Relaxed crystal structures

AgBiSnS3 (P3m1), relaxed in r2SCAN+rVV10:
{"group": "P3m1", "cell": {"a": 4.027, "c": 9.778}, "sites": [["Ag", "1a", 0, 0, 0], ["S", "1b", "1/3", "2/3", 0.1594], ["Sn", "1c", "2/3", "1/3", 0.3093], ["S", "1a", 0, 0, 0.5171], ["Bi", "1b", "1/3", "2/3", 0.6818], ["S", "1c", "2/3", "1/3", 0.8489]]}

YAgSnSe3 (P3m1), relaxed in r2SCAN+rVV10:
{"group": "P3m1", "cell": {"a": 4.118, "c": 10.301}, "sites": [["Ag", "1a", 0, 0, 0], ["Se", "1b", "1/3", "2/3", 0.1661], ["Sn", "1c", "2/3", "1/3", 0.318], ["Se", "1a", 0, 0, 0.5413], ["Y", "1b", "1/3", "2/3", 0.6957], ["Se", "1c", "2/3", "1/3", 0.8515]]}

AgBiSnSeS2 (P3m1), relaxed in r2SCAN+rVV10:
{"group": "P3m1", "cell": {"a": 4.081, "c": 9.832}, "sites": [["Ag", "1a", 0, 0, 0], ["S", "1b", "1/3", "2/3", 0.1458], ["Sn", "1c", "2/3", "1/3", 0.2949], ["S", "1a", 0, 0, 0.4906], ["Bi", "1b", "1/3", "2/3", 0.6551], ["Se", "1c", "2/3", "1/3", 0.8325]]}

TlAgBi2SnS5 (R3m), relaxed in r2SCAN+rVV10:
{"group": "R3m", "cell": {"a": 4.055, "c": 51.386}, "sites": [["Ag", "3a", 0, 0, 0], ["S", "3a", 0, 0, 0.6966], ["Sn", "3a", 0, 0, 0.3915], ["S", "3a", 0, 0, 0.0973], ["Bi", "3a", 0, 0, 0.7952], ["S", "3a", 0, 0, 0.4929], ["Tl", "3a", 0, 0, 0.2011], ["S", "3a", 0, 0, 0.9093], ["Bi", "3a", 0, 0, 0.6067], ["S", "3a", 0, 0, 0.3048]]}

TlAgBi2SnS5 (R3m), relaxed in r2SCAN:
{"group": "R3m", "cell": {"a": 4.073, "c": 51.901}, "sites": [["Tl", "3a", 0, 0, 0], ["S", "3a", 0, 0, 0.7095], ["Sn", "3a", 0, 0, 0.4036], ["S", "3a", 0, 0, 0.1103], ["Bi", "3a", 0, 0, 0.8076], ["S", "3a", 0, 0, 0.5056], ["Ag", "3a", 0, 0, 0.201], ["S", "3a", 0, 0, 0.8971], ["Bi", "3a", 0, 0, 0.5947], ["S", "3a", 0, 0, 0.292]]}

TlAgBi2SnSe5 (R3m), relaxed in r2SCAN+rVV10:
{"group": "R3m", "cell": {"a": 4.2, "c": 52.935}, "sites": [["Tl", "3a", 0, 0, 0], ["Se", "3a", 0, 0, 0.7077], ["Sn", "3a", 0, 0, 0.4031], ["Se", "3a", 0, 0, 0.108], ["Bi", "3a", 0, 0, 0.8065], ["Se", "3a", 0, 0, 0.5054], ["Ag", "3a", 0, 0, 0.2008], ["Se", "3a", 0, 0, 0.896], ["Bi", "3a", 0, 0, 0.5948], ["Se", "3a", 0, 0, 0.293]]}

TlAgBi2SnSe3S2 (R3m), relaxed in r2SCAN+rVV10:
{"group": "R3m", "cell": {"a": 4.143, "c": 52.308}, "sites": [["Tl", "3a", 0, 0, 0], ["S", "3a", 0, 0, 0.7065], ["Sn", "3a", 0, 0, 0.3999], ["S", "3a", 0, 0, 0.1037], ["Bi", "3a", 0, 0, 0.8002], ["Se", "3a", 0, 0, 0.5], ["Ag", "3a", 0, 0, 0.1965], ["Se", "3a", 0, 0, 0.8923], ["Bi", "3a", 0, 0, 0.5922], ["Se", "3a", 0, 0, 0.2911]]}

TlAgBi2SnSe2S3 (R3m), relaxed in r2SCAN+rVV10:
{"group": "R3m", "cell": {"a": 4.115, "c": 52.026}, "sites": [["Tl", "3a", 0, 0, 0], ["S", "3a", 0, 0, 0.7075], ["Sn", "3a", 0, 0, 0.4011], ["S", "3a", 0, 0, 0.1058], ["Bi", "3a", 0, 0, 0.8025], ["Se", "3a", 0, 0, 0.5029], ["Ag", "3a", 0, 0, 0.1997], ["Se", "3a", 0, 0, 0.8962], ["Bi", "3a", 0, 0, 0.5965], ["S", "3a", 0, 0, 0.2929]]}

TlAgBi2SnSe2S3 (P3m1), relaxed in r2SCAN+rVV10:
{"group": "P3m1", "cell": {"a": 4.126, "c": 17.928}, "sites": [["Ag", "1c", "2/3", "1/3", 0], ["S", "1a", 0, 0, 0.0608], ["Bi", "1b", "1/3", "2/3", 0.1544], ["Se", "1c", "2/3", "1/3", 0.2453], ["Tl", "1a", 0, 0, 0.3814], ["S", "1b", "1/3", "2/3", 0.4882], ["Sn", "1c", "2/3", "1/3", 0.5716], ["S", "1a", 0, 0, 0.6724], ["Bi", "1b", "1/3", "2/3", 0.7658], ["Se", "1c", "2/3", "1/3", 0.8555]]}
